Relaxed crystal structures

HfS (P-6m2), relaxed in r2SCAN:
{"group": "P-6m2", "cell": {"a": 3.391, "c": 3.434}, "sites": [["Hf", "1a", 0, 0, 0], ["S", "1d", "1/3", "2/3", 0.5]]}

NiHf2S4 (C2/m), relaxed in r2SCAN:
{"group": "I2/m", "cell": {"a": 6.16, "b": 3.563, "c": 11.482, "beta": 88.92}, "sites": [["Ni", "2a", 0, 0, 0], ["Hf", "4i", 0.9987, 0, 0.2581], ["S", "4i", 0.3372, 0, 0.3794], ["S", "4i", 0.3188, 0, 0.8824]]}

NiHf2S4 (Cm), relaxed in r2SCAN:
{"group": "Cm", "cell": {"a": 13.19, "b": 3.657, "c": 6.251, "beta": 118.23}, "sites": [["Ni", "2a", 0, 0, 0], ["Hf", "2a", 0.1774, 0, 0.8523], ["Hf", "2a", 0.6714, 0, 0.3337], ["S", "2a", 0.0507, 0, 0.3928], ["S", "2a", 0.3005, 0, 0.3045], ["S", "2a", 0.5465, 0, 0.875], ["S", "2a", 0.8012, 0, 0.8046]]}

Hf3S4 (Pnnm), relaxed in r2SCAN:
{"group": "Pnnm", "cell": {"a": 6.037, "b": 12.443, "c": 3.512}, "sites": [["Hf", "2a", 0, 0, 0], ["Hf", "4g", 0.344, 0.2515, 0], ["S", "4g", 0.6712, 0.1214, 0], ["S", "4g", 0.6833, 0.3809, 0]]}

NiHf2S4 (Fd-3m), relaxed in r2SCAN:
{"group": "Fd-3m", "origin": 2, "cell": {"a": 10.208}, "sites": [["Ni", "8a", 0.125, 0.125, 0.125], ["Hf", "16d", 0.5, 0.5, 0.5], ["S", "32e", 0.25, 0.25, 0.25]]}

HfS (I41md), relaxed in r2SCAN:
{"group": "I4_1md", "cell": {"a": 3.398, "c": 11.838}, "sites": [["Hf", "4a", 0, 0, 0], ["S", "4a", 0, 0, 0.4167]]}

Hf5S8 (R-3m), relaxed in r2SCAN:
{"group": "R-3m", "cell": {"a": 7.181, "c": 17.788}, "sites": [["Hf", "3a", 0, 0, 0], ["Hf", "3b", 0, 0, 0.5], ["Hf", "9e", 0.5, 0, 0], ["S", "6c", 0, 0, 0.2525], ["S", "18h", 0.5017, 0.4983, 0.2481]]}

Hf2S (P63/mmc), relaxed in r2SCAN:
{"group": "P6_3/mmc", "cell": {"a": 3.379, "c": 11.736}, "sites": [["Hf", "4f", "1/3", "2/3", 0.1005], ["S", "2b", 0, 0, 0.25]]}

HfTeS (C2/m), relaxed in r2SCAN:
{"group": "I2/m", "cell": {"a": 6.591, "b": 3.84, "c": 13.674, "beta": 84.48}, "sites": [["Hf", "4i", 0.5136, 0, 0.2502], ["S", "4i", 0.8202, 0, 0.3483], ["Te", "4i", 0.1967, 0, 0.1166]]}

HfTeS (C2/m), relaxed in PBEsol:
{"group": "I2/m", "cell": {"a": 6.45, "b": 3.736, "c": 12.961, "beta": 85.78}, "sites": [["Hf", "4i", 0.5141, 0, 0.2498], ["S", "4i", 0.8233, 0, 0.3571], ["Te", "4i", 0.1913, 0, 0.1072]]}

NiHf3S6 (R-3), relaxed in r2SCAN:
{"group": "R-3", "cell": {"a": 6.204, "c": 17.266}, "sites": [["Ni", "3a", 0, 0, 0], ["Hf", "3b", 0, 0, 0.5], ["Hf", "6c", 0, 0, 0.1729], ["S", "18f", 0.3219, -0.0047, 0.0808]]}

Ni3Hf7S14 (P-3), relaxed in r2SCAN:
{"group": "P-3", "cell": {"a": 9.551, "c": 5.782}, "sites": [["Ni", "1b", 0, 0, 0.5], ["Ni", "2d", "1/3", "2/3", 0.6523], ["Hf", "1a", 0, 0, 0], ["Hf", "6g", 0.2863, 0.858, 0.9919], ["S", "6g", 0.1877, 0.2354, 0.2556], ["S", "6g", 0.4705, 0.0894, 0.2548], ["S", "2d", "1/3", "2/3", 0.2531]]}

Ni3Hf7S14 (P-3), relaxed in PBEsol:
{"group": "P-3", "cell": {"a": 9.39, "c": 5.721}, "sites": [["Ni", "1b", 0, 0, 0.5], ["Ni", "2d", "1/3", "2/3", 0.6482], ["Hf", "1a", 0, 0, 0], ["Hf", "6g", 0.2862, 0.8585, 0.991], ["S", "6g", 0.1872, 0.2354, 0.2635], ["S", "6g", 0.4688, 0.0868, 0.2631], ["S", "2d", "1/3", "2/3", 0.2553]]}
